Relaxed structures: I41/amd Sn(110) on P213 PtAl(111)

12 cells of Sn(110) on 4 of PtAl(111), with [1-17] along [1-21]; the film is strained by +3.9% and +0.2% in the plane and −1.4% along its normal. The learned potential PET-MAD placed the film on the substrate, for up to three pairs of terminations. DFT then relaxed up to 6 Å on each side of the interface, with the rest of the substrate held and the rest of the film rigid, and the same atoms of each slab alone.

The interface (Al80Pt80Sn72), relaxed in r2SCAN+rVV10:
232
Lattice="0 11.9269 0 -13.772 0 0 0 0 38.4" pbc="T T F"
Al -8.054 2.539 6.966
Al -1.168 2.539 6.966
Al -11.943 3.686 6.97
Al -5.056 3.686 6.97
Al -7.544 5.708 6.969
Al -0.658 5.708 6.969
Al -11.497 8.502 6.966
Al -4.611 8.502 6.966
Al -8.499 9.649 6.97
Al -1.613 9.649 6.97
Al -10.987 11.672 6.969
Al -4.101 11.672 6.969
Pt -8.625 0.196 7.617
Pt -1.739 0.196 7.617
Pt -12.735 1.409 7.616
Pt -5.849 1.409 7.616
Pt -9.629 4.358 7.615
Pt -2.743 4.358 7.615
Pt -12.068 6.159 7.617
Pt -5.182 6.159 7.617
Pt -9.292 7.372 7.616
Pt -2.406 7.372 7.616
Pt -13.072 10.321 7.615
Pt -6.186 10.321 7.615
Al -10.329 1.989 8.458
Al -3.443 1.989 8.458
Al -6.886 7.952 8.458
Al 0 7.952 8.458
Pt -6.885 3.975 8.828
Pt 0.001 3.975 8.828
Pt -10.328 9.938 8.828
Pt -3.442 9.938 8.828
Al -7.533 1.591 9.638
Al -0.647 1.591 9.638
Al -11.386 4.609 9.638
Al -4.5 4.609 9.638
Al -8.628 5.728 9.638
Al -1.742 5.728 9.638
Al -10.976 7.555 9.638
Al -4.09 7.555 9.638
Al -7.943 10.573 9.638
Al -1.057 10.573 9.638
Al -12.071 11.691 9.638
Al -5.185 11.691 9.638
Pt -9.68 0.403 10.494
Pt -2.794 0.403 10.494
Pt -12.027 2.219 10.493
Pt -5.141 2.219 10.493
Pt -9.283 3.343 10.494
Pt -2.397 3.343 10.494
Pt -13.123 6.366 10.494
Pt -6.237 6.366 10.494
Pt -8.585 8.182 10.493
Pt -1.698 8.182 10.493
Pt -12.726 9.307 10.494
Pt -5.84 9.307 10.494
Al -6.889 3.974 11.372
Al -0.003 3.974 11.372
Al -10.332 9.938 11.372
Al -3.446 9.938 11.372
Pt -6.885 0.001 11.571
Pt 0.001 0.001 11.571
Pt -10.328 5.964 11.571
Pt -3.442 5.964 11.571
Al -11.402 0.62 12.433
Al -4.516 0.62 12.433
Al -8.607 1.742 12.433
Al -1.721 1.742 12.433
Al -10.977 3.602 12.433
Al -4.091 3.602 12.433
Al -7.959 6.583 12.433
Al -1.073 6.583 12.433
Al -12.05 7.706 12.433
Al -5.165 7.706 12.433
Al -7.534 9.565 12.433
Al -0.648 9.565 12.433
Pt -13.118 2.365 13.307
Pt -6.232 2.365 13.307
Pt -8.607 4.214 13.307
Pt -1.721 4.214 13.307
Pt -12.705 5.347 13.307
Pt -5.819 5.347 13.307
Pt -9.675 8.329 13.307
Pt -2.789 8.329 13.307
Pt -12.05 10.178 13.307
Pt -5.165 10.178 13.307
Pt -9.262 11.311 13.307
Pt -2.376 11.311 13.307
Al -6.886 0 14.186
Al 0 0 14.186
Al -10.329 5.964 14.186
Al -3.443 5.964 14.186
Pt -10.329 1.988 14.375
Pt -3.443 1.988 14.375
Pt -6.886 7.951 14.375
Pt 0 7.951 14.375
Al -7.968 2.592 15.227
Al -1.075 2.602 15.231
Al -12.044 3.732 15.232
Al -5.147 3.736 15.224
Al -7.548 5.597 15.222
Al -0.657 5.61 15.232
Al -11.417 8.563 15.236
Al -4.515 8.568 15.233
Al -8.607 9.7 15.231
Al -1.712 9.696 15.233
Al -10.988 11.558 15.236
Al -4.099 11.562 15.226
Pt -8.609 0.245 16.135
Pt -1.724 0.252 16.138
Pt -12.7 1.366 16.132
Pt -5.808 1.371 16.13
Pt -9.695 4.343 16.137
Pt -2.794 4.365 16.135
Pt -12.051 6.21 16.146
Pt -5.159 6.216 16.101
Pt -9.271 7.33 16.106
Pt -2.363 7.34 16.148
Pt -13.137 10.312 16.144
Pt -6.245 10.326 16.119
Al -10.333 1.984 17.03
Al -3.438 1.987 17.008
Al -6.899 7.966 16.967
Pt -6.885 3.976 17.096
Pt -0.006 3.996 17.124
Al -0.001 7.951 17.052
Pt -10.342 9.937 17.135
Pt -3.441 9.954 17.125
Al -0.663 1.623 18.036
Al -8.589 5.705 18.037
Al -5.148 11.69 18.044
Al -7.543 1.64 18.052
Al -11.41 4.566 18.062
Al -4.492 4.652 18.053
Al -1.754 5.753 18.092
Al -10.998 7.575 18.063
Al -4.098 7.63 18.076
Al -7.975 10.539 18.084
Al -1.094 10.536 18.059
Al -12.044 11.664 18.059
Pt -5.157 2.281 18.948
Pt -6.202 6.391 18.855
Pt -8.634 8.158 18.895
Pt -5.848 9.356 18.915
Pt -9.678 0.343 18.976
Pt -2.814 0.364 19.021
Pt -12.058 2.206 18.985
Pt -9.258 3.324 19.02
Pt -2.391 3.374 18.956
Pt -13.133 6.331 19.031
Pt -1.748 8.223 19.032
Pt -12.719 9.308 19.03
Al -6.784 4.051 19.627
Al -0.07 3.973 19.67
Al -10.246 9.874 19.735
Al -3.527 9.915 19.747
Pt -6.878 0.02 19.895
Pt -10.301 5.906 19.913
Pt -0.023 11.923 19.91
Pt -3.527 6.081 20.003
Sn -4.571 0.714 21.148
Sn -1.428 1.862 21.129
Sn -1.154 6.367 21.137
Sn -7.383 7.282 21.081
Sn -11.728 7.803 21.139
Sn -11.465 0.153 21.172
Sn -8.647 1.56 21.179
Sn -4.144 3.788 21.172
Sn -11.555 3.869 21.173
Sn -0.986 9.799 21.204
Sn -8.531 4.556 21.63
Sn -6.05 9.908 21.561
Sn -4.49 6.964 22.431
Sn -3.527 9.945 23.079
Sn -9.436 7.805 23.303
Sn -8.334 10.573 23.348
Sn -1.593 4.168 23.37
Sn -13.748 7.725 23.443
Sn -6.006 4.504 23.548
Sn -6.907 1.542 23.621
Sn -11.355 1.895 23.634
Sn -12.589 10.541 23.636
Sn -2.839 1.018 23.688
Sn -10.115 4.81 24.036
Sn -3.26 5.929 25.204
Sn -13.58 2.794 25.361
Sn -12.514 5.79 25.376
Sn -1.984 8.791 25.402
Sn -6.756 8.953 25.369
Sn -5.313 11.657 25.402
Sn -8.876 2.584 25.547
Sn -4.255 2.974 25.475
Sn -7.694 6.064 25.463
Sn -10.124 11.695 25.466
Sn -0.784 11.72 25.471
Sn -11.183 8.637 25.567
Sn -12.328 0.017 27.472
Sn -7.737 0.017 27.472
Sn -3.147 0.017 27.472
Sn -11.18 2.999 27.472
Sn -6.59 2.999 27.472
Sn -1.999 2.999 27.472
Sn -10.033 5.98 27.472
Sn -5.442 5.98 27.472
Sn -0.851 5.98 27.472
Sn -13.476 8.962 27.472
Sn -8.885 8.962 27.472
Sn -4.294 8.962 27.472
Sn -9.467 1.507 29.579
Sn -4.876 1.507 29.579
Sn -0.285 1.507 29.579
Sn -12.91 4.489 29.579
Sn -8.319 4.489 29.579
Sn -3.728 4.489 29.579
Sn -11.762 7.47 29.579
Sn -7.171 7.47 29.579
Sn -2.58 7.47 29.579
Sn -10.614 10.452 29.579
Sn -6.024 10.452 29.579
Sn -1.433 10.452 29.579
Sn -11.762 1.508 31.492
Sn -7.172 1.508 31.492
Sn -2.581 1.508 31.492
Sn -10.615 4.49 31.492
Sn -6.024 4.49 31.492
Sn -1.433 4.49 31.492
Sn -9.467 7.472 31.492
Sn -4.876 7.472 31.492
Sn -0.286 7.472 31.492
Sn -12.91 10.454 31.492
Sn -8.319 10.454 31.492
Sn -3.729 10.454 31.492

The strained slab of I41/amd Sn(110) alone (Sn72), relaxed in r2SCAN+rVV10:
72
Lattice="0 11.9269 0 -13.772 0 0 0 0 23.04" pbc="T T F"
Sn -9.529 2.284 6.476
Sn -4.939 2.285 6.478
Sn -0.35 2.287 6.481
Sn -12.975 5.269 6.481
Sn -8.381 5.266 6.478
Sn -3.793 5.266 6.473
Sn -11.826 8.249 6.476
Sn -7.235 8.249 6.477
Sn -2.644 8.25 6.477
Sn -10.676 11.23 6.478
Sn -6.086 11.229 6.478
Sn -1.496 11.232 6.478
Sn -11.872 1.604 8.338
Sn -7.283 1.603 8.338
Sn -2.693 1.604 8.341
Sn -10.726 4.584 8.338
Sn -6.133 4.585 8.339
Sn -1.549 4.588 8.34
Sn -9.579 7.566 8.338
Sn -4.987 7.566 8.338
Sn -0.397 7.57 8.34
Sn -13.02 10.549 8.339
Sn -8.43 10.548 8.339
Sn -3.839 10.549 8.339
Sn -10.056 0.468 10.517
Sn -5.467 0.465 10.517
Sn -0.876 0.467 10.517
Sn -8.909 3.45 10.516
Sn -4.32 3.447 10.517
Sn -13.5 3.45 10.516
Sn -12.353 6.432 10.517
Sn -7.762 6.431 10.517
Sn -3.169 6.428 10.515
Sn -11.205 9.413 10.517
Sn -6.613 9.409 10.516
Sn -2.024 9.412 10.518
Sn -12.377 0.043 12.516
Sn -7.786 0.043 12.516
Sn -3.196 0.043 12.516
Sn -11.229 3.025 12.516
Sn -6.639 3.025 12.516
Sn -2.048 3.025 12.516
Sn -10.082 6.006 12.516
Sn -5.491 6.006 12.516
Sn -0.9 6.006 12.516
Sn -13.525 8.988 12.516
Sn -8.934 8.988 12.516
Sn -4.343 8.988 12.516
Sn -9.516 1.533 14.623
Sn -4.925 1.533 14.623
Sn -0.334 1.533 14.623
Sn -12.959 4.514 14.623
Sn -8.368 4.514 14.623
Sn -3.777 4.514 14.623
Sn -11.811 7.496 14.623
Sn -7.22 7.496 14.623
Sn -2.63 7.496 14.623
Sn -10.663 10.478 14.623
Sn -6.072 10.478 14.623
Sn -1.482 10.478 14.623
Sn -11.811 1.534 16.536
Sn -7.221 1.534 16.536
Sn -2.63 1.534 16.536
Sn -10.664 4.516 16.536
Sn -6.073 4.516 16.536
Sn -1.482 4.516 16.536
Sn -9.516 7.498 16.536
Sn -4.925 7.498 16.536
Sn -0.335 7.498 16.536
Sn -12.959 10.479 16.536
Sn -8.368 10.479 16.536
Sn -3.778 10.479 16.536

The interface (Al80Pt80Sn72), relaxed in r2SCAN+rVV10:
232
Lattice="0 11.9269 0 -13.772 0 0 0 0 38.4" pbc="T T F"
Al -10.328 1.996 6.663
Al -3.442 1.996 6.663
Al -6.885 7.959 6.663
Al 0.001 7.959 6.663
Pt -6.888 3.977 6.973
Pt -0.002 3.977 6.973
Pt -10.331 9.941 6.973
Pt -3.445 9.941 6.973
Al -7.539 1.713 7.659
Al -0.653 1.713 7.659
Al -11.482 4.547 7.657
Al -4.596 4.547 7.657
Al -8.522 5.677 7.659
Al -1.636 5.677 7.659
Al -10.982 7.676 7.659
Al -4.096 7.676 7.659
Al -8.039 10.511 7.657
Al -1.153 10.511 7.657
Al -11.965 11.64 7.659
Al -5.079 11.64 7.659
Pt -9.573 0.422 8.43
Pt -2.687 0.422 8.43
Pt -12.066 2.122 8.432
Pt -5.18 2.122 8.432
Pt -9.349 3.431 8.435
Pt -2.463 3.431 8.435
Pt -13.016 6.386 8.43
Pt -6.13 6.386 8.43
Pt -8.623 8.085 8.432
Pt -1.737 8.085 8.432
Pt -12.792 9.394 8.435
Pt -5.906 9.394 8.435
Al -6.889 3.976 9.404
Al -0.003 3.976 9.404
Al -10.332 9.94 9.404
Al -3.446 9.94 9.404
Pt -6.885 0.002 9.533
Pt 0.001 0.002 9.533
Pt -10.328 5.966 9.533
Pt -3.442 5.966 9.533
Al -11.391 0.618 10.44
Al -4.505 0.618 10.44
Al -8.611 1.754 10.441
Al -1.725 1.754 10.441
Al -10.987 3.595 10.442
Al -4.101 3.595 10.442
Al -7.948 6.582 10.44
Al -1.062 6.582 10.44
Al -12.054 7.718 10.441
Al -5.168 7.718 10.441
Al -7.544 9.559 10.442
Al -0.658 9.559 10.442
Pt -13.115 2.365 11.285
Pt -6.229 2.365 11.285
Pt -8.611 4.214 11.285
Pt -1.725 4.214 11.285
Pt -12.706 5.351 11.284
Pt -5.82 5.351 11.284
Pt -9.672 8.328 11.285
Pt -2.786 8.328 11.285
Pt -12.054 10.178 11.285
Pt -5.168 10.178 11.285
Pt -9.263 11.315 11.284
Pt -2.377 11.315 11.284
Al -6.886 0 12.164
Al 0 0 12.164
Al -10.329 5.964 12.164
Al -3.443 5.964 12.164
Pt -10.329 1.988 12.353
Pt -3.443 1.988 12.353
Pt -6.886 7.951 12.353
Pt 0 7.951 12.353
Al -7.959 2.608 13.222
Al -1.073 2.608 13.222
Al -12.05 3.73 13.222
Al -5.165 3.73 13.222
Al -7.534 5.589 13.222
Al -0.648 5.589 13.222
Al -11.402 8.571 13.222
Al -4.516 8.571 13.222
Al -8.607 9.694 13.222
Al -1.721 9.694 13.222
Al -10.977 11.553 13.222
Al -4.091 11.553 13.222
Pt -8.607 0.239 14.096
Pt -1.721 0.239 14.096
Pt -12.705 1.372 14.096
Pt -5.819 1.372 14.096
Pt -9.675 4.353 14.096
Pt -2.789 4.353 14.096
Pt -12.05 6.202 14.096
Pt -5.165 6.202 14.096
Pt -9.262 7.335 14.096
Pt -2.376 7.335 14.096
Pt -13.118 10.317 14.096
Pt -6.232 10.317 14.096
Al -10.334 1.98 14.962
Al -3.436 1.996 14.977
Al -13.769 7.944 14.975
Al -6.887 7.947 14.963
Pt -6.881 3.973 15.132
Pt -10.335 9.939 15.142
Pt -3.443 9.936 15.14
Pt -0.008 3.983 15.157
Al -7.533 1.613 16.026
Al -0.653 1.632 16.042
Al -11.416 4.606 16.03
Al -4.511 4.594 16.041
Al -8.617 5.711 16.033
Al -1.727 5.701 16.045
Al -10.982 7.575 16.036
Al -4.097 7.568 16.035
Al -7.968 10.557 16.019
Al -1.074 10.576 16.018
Al -12.06 11.685 16.031
Al -5.155 11.676 16.026
Pt -9.692 0.371 16.897
Pt -2.789 0.396 16.901
Pt -12.048 2.243 16.873
Pt -5.148 2.232 16.892
Pt -9.266 3.342 16.864
Pt -2.382 3.349 16.938
Pt -6.25 6.332 16.884
Pt -13.13 6.356 16.943
Pt -8.607 8.196 16.881
Pt -1.73 8.187 16.882
Pt -12.694 9.316 16.9
Pt -5.831 9.298 16.884
Al -6.902 3.957 17.732
Al -3.466 9.938 17.746
Al -0.006 3.986 17.813
Al -10.36 9.939 17.768
Pt -10.354 5.973 17.949
Pt -6.894 11.92 17.901
Pt -0.003 0.029 17.965
Pt -3.465 5.957 17.982
Al -0.682 9.657 18.688
Al -11.436 0.571 18.819
Al -4.54 0.593 18.827
Al -11.016 3.667 18.782
Al -1.115 6.519 18.805
Al -8.005 6.568 18.823
Al -7.577 9.607 18.842
Al -8.619 1.701 18.863
Al -1.635 1.712 18.943
Al -4.13 3.69 18.92
Al -12.02 7.708 18.914
Al -5.103 7.665 18.862
Pt -6.164 2.344 19.6
Pt -8.696 4.123 19.59
Pt -5.973 5.418 19.648
Pt -9.604 8.339 19.63
Pt -5.275 10.123 19.606
Pt -2.43 11.365 19.633
Pt -12.967 2.353 19.682
Pt -1.802 4.122 19.703
Pt -2.685 8.363 19.688
Pt -12.127 10.122 19.742
Pt -9.363 11.349 19.697
Pt -12.763 5.47 19.797
Sn -6.975 0.001 20.888
Sn -10.099 6.054 21.01
Sn -2.444 6.25 21.387
Sn -0.761 9.607 21.432
Sn -12.898 0.296 21.461
Sn -11.869 3.59 21.729
Sn -7.096 3.646 21.689
Sn -4.421 9.003 21.793
Sn -10.104 9.816 21.787
Sn -3.592 0.236 21.863
Sn -6.252 6.697 21.939
Sn -2.374 3.062 22.056
Sn -13.436 6.485 22.275
Sn -10.749 0.387 23.644
Sn -9.511 3.14 23.613
Sn -6.103 0.254 23.724
Sn -4.941 3.216 23.736
Sn -8.556 6.103 23.741
Sn -12.108 8.713 23.742
Sn -7.499 9.276 23.684
Sn -1.236 0.571 23.786
Sn -0.104 3.898 23.882
Sn -4.03 6.107 23.899
Sn -2.492 9.625 23.939
Sn -13.44 10.685 25.645
Sn -12.451 1.878 25.656
Sn -7.763 1.864 25.729
Sn -11.168 4.813 25.708
Sn -0.963 7.744 25.723
Sn -10.068 7.827 25.668
Sn -5.579 7.965 25.692
Sn -9.061 10.902 25.684
Sn -3.209 1.836 25.767
Sn -6.66 4.896 25.758
Sn -2.071 4.871 25.779
Sn -4.399 10.881 25.796
Sn -10.106 1.887 27.751
Sn -5.515 1.887 27.751
Sn -0.925 1.887 27.751
Sn -13.549 4.869 27.751
Sn -8.958 4.869 27.751
Sn -4.368 4.869 27.751
Sn -12.401 7.85 27.751
Sn -7.811 7.85 27.751
Sn -3.22 7.85 27.751
Sn -11.254 10.832 27.751
Sn -6.663 10.832 27.751
Sn -2.072 10.832 27.751
Sn -12.983 0.395 29.858
Sn -8.392 0.395 29.858
Sn -3.802 0.395 29.858
Sn -11.835 3.377 29.858
Sn -7.245 3.377 29.858
Sn -2.654 3.377 29.858
Sn -10.688 6.359 29.858
Sn -6.097 6.359 29.858
Sn -1.506 6.359 29.858
Sn -9.54 9.34 29.858
Sn -4.949 9.34 29.858
Sn -0.359 9.34 29.858
Sn -10.688 0.397 31.771
Sn -6.097 0.397 31.771
Sn -1.507 0.397 31.771
Sn -9.54 3.378 31.771
Sn -4.95 3.378 31.771
Sn -0.359 3.378 31.771
Sn -12.983 6.36 31.771
Sn -8.393 6.36 31.771
Sn -3.802 6.36 31.771
Sn -11.836 9.342 31.771
Sn -7.245 9.342 31.771
Sn -2.654 9.342 31.771

The interface (Al80Pt80Sn72), relaxed in r2SCAN+rVV10:
232
Lattice="0 11.9269 0 -13.772 0 0 0 0 38.4" pbc="T T F"
Pt -10.33 1.987 6.692
Pt -3.444 1.987 6.692
Pt -6.887 7.95 6.692
Pt -0.001 7.95 6.692
Al -8.029 2.531 7.301
Al -1.143 2.531 7.301
Al -11.947 3.71 7.302
Al -5.061 3.71 7.302
Al -7.565 5.694 7.307
Al -0.679 5.694 7.307
Al -11.472 8.495 7.301
Al -4.586 8.495 7.301
Al -8.504 9.674 7.302
Al -1.618 9.674 7.302
Al -11.008 11.657 7.307
Al -4.122 11.657 7.307
Pt -8.577 0.131 8.087
Pt -1.691 0.131 8.087
Pt -12.816 1.401 8.088
Pt -5.93 1.401 8.088
Pt -9.595 4.436 8.087
Pt -2.709 4.436 8.087
Pt -12.02 6.095 8.087
Pt -5.134 6.095 8.087
Pt -9.373 7.365 8.088
Pt -2.487 7.365 8.088
Pt -13.038 10.399 8.087
Pt -6.152 10.399 8.087
Al -10.331 1.987 9.072
Al -3.445 1.987 9.072
Al -6.888 7.951 9.072
Al -0.002 7.951 9.072
Pt -6.885 3.977 9.168
Pt 0.001 3.977 9.168
Pt -10.328 9.941 9.168
Pt -3.442 9.941 9.168
Al -7.533 1.598 10.066
Al -0.647 1.598 10.066
Al -11.389 4.608 10.065
Al -4.503 4.608 10.065
Al -8.624 5.727 10.066
Al -1.738 5.727 10.066
Al -10.976 7.561 10.066
Al -4.09 7.561 10.066
Al -7.946 10.571 10.065
Al -1.06 10.571 10.065
Al -12.067 11.69 10.066
Al -5.181 11.69 10.066
Pt -9.681 0.379 10.942
Pt -2.795 0.379 10.942
Pt -12.049 2.233 10.94
Pt -5.163 2.233 10.94
Pt -9.26 3.355 10.941
Pt -2.374 3.355 10.941
Pt -13.124 6.342 10.942
Pt -6.238 6.342 10.942
Pt -8.606 8.197 10.94
Pt -1.72 8.197 10.94
Pt -12.703 9.319 10.941
Pt -5.817 9.319 10.941
Al -6.886 3.976 11.809
Al 0 3.976 11.809
Al -10.329 9.939 11.809
Al -3.443 9.939 11.809
Pt -6.886 0 11.998
Pt 0 0 11.998
Pt -10.329 5.964 11.998
Pt -3.443 5.964 11.998
Al -11.402 0.62 12.867
Al -4.516 0.62 12.867
Al -8.607 1.742 12.867
Al -1.721 1.742 12.867
Al -10.977 3.602 12.867
Al -4.091 3.602 12.867
Al -7.959 6.583 12.867
Al -1.073 6.583 12.867
Al -12.05 7.706 12.867
Al -5.165 7.706 12.867
Al -7.534 9.565 12.867
Al -0.648 9.565 12.867
Pt -13.118 2.365 13.741
Pt -6.232 2.365 13.741
Pt -8.607 4.214 13.741
Pt -1.721 4.214 13.741
Pt -12.705 5.347 13.741
Pt -5.819 5.347 13.741
Pt -9.675 8.329 13.741
Pt -2.789 8.329 13.741
Pt -12.05 10.178 13.741
Pt -5.165 10.178 13.741
Pt -9.262 11.311 13.741
Pt -2.376 11.311 13.741
Al -6.886 0 14.62
Al 0 0 14.62
Al -10.329 5.964 14.62
Al -3.443 5.964 14.62
Pt -10.324 1.992 14.815
Pt -3.447 1.982 14.802
Pt -13.764 7.953 14.801
Pt -6.895 7.953 14.824
Al -0.64 5.603 15.64
Al -1.703 9.702 15.649
Al -10.979 11.574 15.642
Al -4.101 11.559 15.647
Al -7.97 2.599 15.662
Al -1.087 2.585 15.653
Al -12.017 3.744 15.653
Al -5.154 3.735 15.655
Al -7.54 5.596 15.664
Al -11.397 8.541 15.66
Al -4.536 8.563 15.655
Al -8.591 9.69 15.667
Pt -12.701 1.378 16.547
Pt -2.8 4.341 16.537
Pt -2.359 7.342 16.523
Pt -13.134 10.307 16.534
Pt -8.596 0.246 16.577
Pt -1.711 0.249 16.582
Pt -5.81 1.364 16.554
Pt -9.685 4.359 16.588
Pt -12.027 6.215 16.577
Pt -5.173 6.22 16.568
Pt -9.24 7.325 16.615
Pt -6.257 10.307 16.6
Al -3.441 1.996 17.448
Al -13.745 7.977 17.448
Al -10.334 2.008 17.469
Pt -13.748 3.964 17.501
Al -6.891 7.966 17.526
Pt -10.335 9.936 17.522
Pt -3.424 9.95 17.529
Pt -6.868 3.954 17.568
Al -8.432 5.726 18.449
Al -1.582 5.73 18.365
Al -4.158 7.676 18.415
Al -12.013 11.681 18.363
Al -5.036 11.7 18.412
Al -7.57 1.661 18.465
Al -0.67 1.671 18.53
Al -4.572 4.526 18.468
Al -1.087 10.52 18.505
Al -11.441 4.547 18.56
Al -10.961 7.626 18.568
Al -8.022 10.481 18.556
Pt -2.416 3.537 19.336
Pt -12.997 6.377 19.345
Pt -1.829 8.05 19.323
Pt -9.618 0.36 19.388
Pt -2.667 0.397 19.403
Pt -12.123 2.115 19.414
Pt -5.232 2.088 19.429
Pt -9.264 3.491 19.377
Pt -12.736 9.45 19.414
Pt -5.842 9.518 19.437
Pt -6.036 6.34 19.493
Pt -8.626 7.998 19.576
Al -0.072 3.987 20.066
Al -10.279 9.907 20.079
Al -3.393 9.903 20.152
Al -6.78 3.986 20.255
Sn -3.206 5.98 20.818
Sn -6.171 11.819 21.146
Sn -9.347 5.603 21.198
Sn -11.916 11.782 21.184
Sn -8.508 1.754 21.401
Sn -3.393 2.336 21.452
Sn -0.55 8.819 21.531
Sn -5.528 7.981 21.582
Sn -1.89 11.628 21.915
Sn -13.14 5.911 21.963
Sn -12.346 2.767 22.056
Sn -9.4 8.546 22.25
Sn -7.003 4.784 23.049
Sn -1.887 5.519 23.584
Sn -3.112 8.416 23.591
Sn -4.304 11.388 23.585
Sn -1.032 2.538 23.679
Sn -12.103 8.394 23.727
Sn -5.25 2.501 23.842
Sn -10.969 5.188 23.785
Sn -8.567 11.153 23.754
Sn -13.307 11.293 23.838
Sn -9.966 2.213 23.859
Sn -7.181 7.652 23.96
Sn -6.126 10.043 25.542
Sn -2.631 0.967 25.689
Sn -12.986 4.007 25.728
Sn -8.291 4.036 25.654
Sn -3.716 4.105 25.732
Sn -4.75 6.978 25.716
Sn -0.262 7.03 25.708
Sn -1.48 9.934 25.725
Sn -10.571 10.09 25.743
Sn -11.822 1.066 25.79
Sn -7.186 1.117 25.75
Sn -9.541 7.013 25.768
Sn -9.478 0.987 27.736
Sn -4.888 0.987 27.736
Sn -0.297 0.987 27.736
Sn -10.626 3.968 27.736
Sn -6.035 3.968 27.736
Sn -1.445 3.968 27.736
Sn -11.774 6.95 27.736
Sn -7.183 6.95 27.736
Sn -2.592 6.95 27.736
Sn -12.921 9.932 27.736
Sn -8.331 9.932 27.736
Sn -3.74 9.932 27.736
Sn -12.34 2.476 29.843
Sn -7.749 2.476 29.843
Sn -3.158 2.476 29.843
Sn -13.487 5.458 29.843
Sn -8.897 5.458 29.843
Sn -4.306 5.458 29.843
Sn -10.044 8.44 29.843
Sn -5.454 8.44 29.843
Sn -0.863 8.44 29.843
Sn -11.192 11.422 29.843
Sn -6.601 11.422 29.843
Sn -2.011 11.422 29.843
Sn -10.044 2.478 31.756
Sn -5.453 2.478 31.756
Sn -0.863 2.478 31.756
Sn -11.192 5.46 31.756
Sn -6.601 5.46 31.756
Sn -2.01 5.46 31.756
Sn -12.339 8.441 31.756
Sn -7.749 8.441 31.756
Sn -3.158 8.441 31.756
Sn -13.487 11.423 31.756
Sn -8.896 11.423 31.756
Sn -4.306 11.423 31.756
